Relaxed structures: Ge0.875Sn0.125/Si0.34375Ge0.65625 on Si0.375Ge0.625(001)

Each layer is strained to the substrate's lattice, and an alloy is one quasirandom cell.

Bulk Si0.34375Ge0.65625, strained in its (001) plane (21 Ge and 11 Si atoms), relaxed in r2SCAN+rVV10:
32
Lattice="7.8743 0 0 0 7.8743 0 0 0 11.1346" pbc="T T T"
Ge 3.968 3.952 0.719
Ge 7.843 3.956 0.714
Ge 0.004 7.857 0.689
Ge 3.933 7.861 0.694
Ge 1.965 3.964 2.122
Si 5.91 3.965 2.122
Ge 1.961 7.845 2.117
Ge 5.913 7.847 2.116
Ge 1.939 1.961 3.527
Ge 5.937 1.996 3.505
Si 1.964 5.912 3.505
Si 5.911 5.881 3.483
Ge 3.943 1.945 4.912
Si 7.87 1.971 4.932
Ge 3.942 5.929 4.854
Ge 7.871 5.902 4.878
Si 7.847 0.009 6.257
Si 0.024 3.927 6.263
Ge 3.911 3.953 6.285
Si 3.965 7.858 6.278
Si 1.938 3.964 7.642
Ge 5.936 3.963 7.642
Ge 1.965 7.848 7.621
Si 5.911 7.847 7.62
Ge 5.909 1.938 9.007
Ge 1.964 1.996 9.014
Si 1.96 5.881 9.006
Si 5.913 5.933 9
Ge 3.941 1.975 10.435
Ge 7.87 1.97 10.44
Ge 3.941 5.901 10.374
Ge 7.87 5.905 10.38

A superlattice of the two layers (76 Ge, 15 Si and 5 Sn atoms), relaxed in r2SCAN:
96
Lattice="7.8743 0 0 0 7.8743 0 0 0 34.4498" pbc="T T T"
Ge 7.854 3.944 0.737
Ge 7.863 7.859 0.746
Ge 3.959 3.944 0.798
Ge 3.953 7.86 0.805
Ge 1.947 3.965 2.153
Ge 5.929 3.95 2.235
Ge 1.949 7.841 2.196
Ge 5.93 7.851 2.235
Ge 1.886 1.991 3.531
Ge 5.996 1.963 3.637
Ge 1.975 5.875 3.656
Ge 5.906 5.9 3.71
Ge 0.055 1.989 5.1
Sn 3.89 1.982 5.112
Ge 0.027 5.882 5.106
Ge 3.916 5.873 5.152
Ge 0.106 7.865 6.492
Ge 0.029 3.945 6.585
Ge 3.811 7.792 6.614
Ge 3.921 3.996 6.706
Sn 5.933 0.05 8.023
Ge 5.948 3.916 8.044
Ge 1.937 3.971 8.125
Ge 1.919 7.832 8.113
Ge 1.889 1.963 9.505
Ge 6.004 2.065 9.581
Ge 1.944 5.904 9.634
Sn 5.901 5.84 9.731
Ge 0.031 1.99 11.082
Sn 3.925 1.985 11.085
Ge 0.106 5.895 11.191
Ge 3.81 5.892 11.212
Ge 0.026 0.011 12.556
Ge 0.049 3.934 12.587
Ge 3.888 3.992 12.697
Ge 3.911 7.821 12.667
Ge 5.938 3.972 14.016
Ge 5.94 7.842 14.019
Ge 1.933 0 14.082
Ge 1.933 3.943 14.115
Ge 5.986 1.973 15.401
Ge 1.883 1.967 15.495
Ge 1.948 5.912 15.548
Ge 5.927 5.904 15.513
Sn 3.963 1.974 16.981
Ge 7.845 1.976 16.962
Ge 3.949 5.906 16.966
Ge 7.863 5.902 16.98
Ge 7.858 0 18.392
Ge 7.841 3.942 18.425
Ge 3.971 4.031 18.512
Ge 3.951 7.786 18.492
Ge 1.947 3.973 19.874
Si 5.928 3.978 19.876
Ge 1.937 7.839 19.851
Ge 5.936 7.836 19.885
Ge 1.939 1.958 21.269
Ge 5.938 2.001 21.254
Si 1.938 5.917 21.262
Si 5.94 5.878 21.256
Ge 3.94 5.93 22.594
Ge 3.942 1.945 22.663
Si 7.873 1.972 22.685
Ge 0.001 5.902 22.665
Si 7.849 0.016 24.024
Si 0.027 3.92 24.031
Ge 3.909 3.955 24.037
Si 3.966 7.856 24.03
Si 1.941 3.961 25.406
Ge 5.935 3.961 25.405
Ge 1.969 7.849 25.383
Si 5.909 7.848 25.381
Ge 5.908 1.935 26.775
Ge 1.967 1.996 26.779
Si 1.96 5.881 26.768
Si 5.915 5.934 26.764
Ge 3.94 5.899 28.138
Ge 7.873 5.907 28.149
Ge 3.94 1.973 28.2
Ge 7.873 1.966 28.211
Ge 3.97 3.949 29.617
Ge 7.844 3.955 29.617
Ge 0.011 7.855 29.605
Ge 3.928 7.861 29.592
Ge 1.97 3.962 31.025
Si 5.907 3.961 31.025
Ge 1.973 7.845 31.041
Ge 5.903 7.847 31.011
Ge 5.934 1.988 32.409
Si 1.98 5.899 32.422
Si 5.896 5.883 32.377
Ge 1.944 1.97 32.45
Ge 7.859 5.901 33.741
Ge 3.952 1.967 33.839
Si 7.862 1.966 33.835
Ge 3.954 5.9 33.792
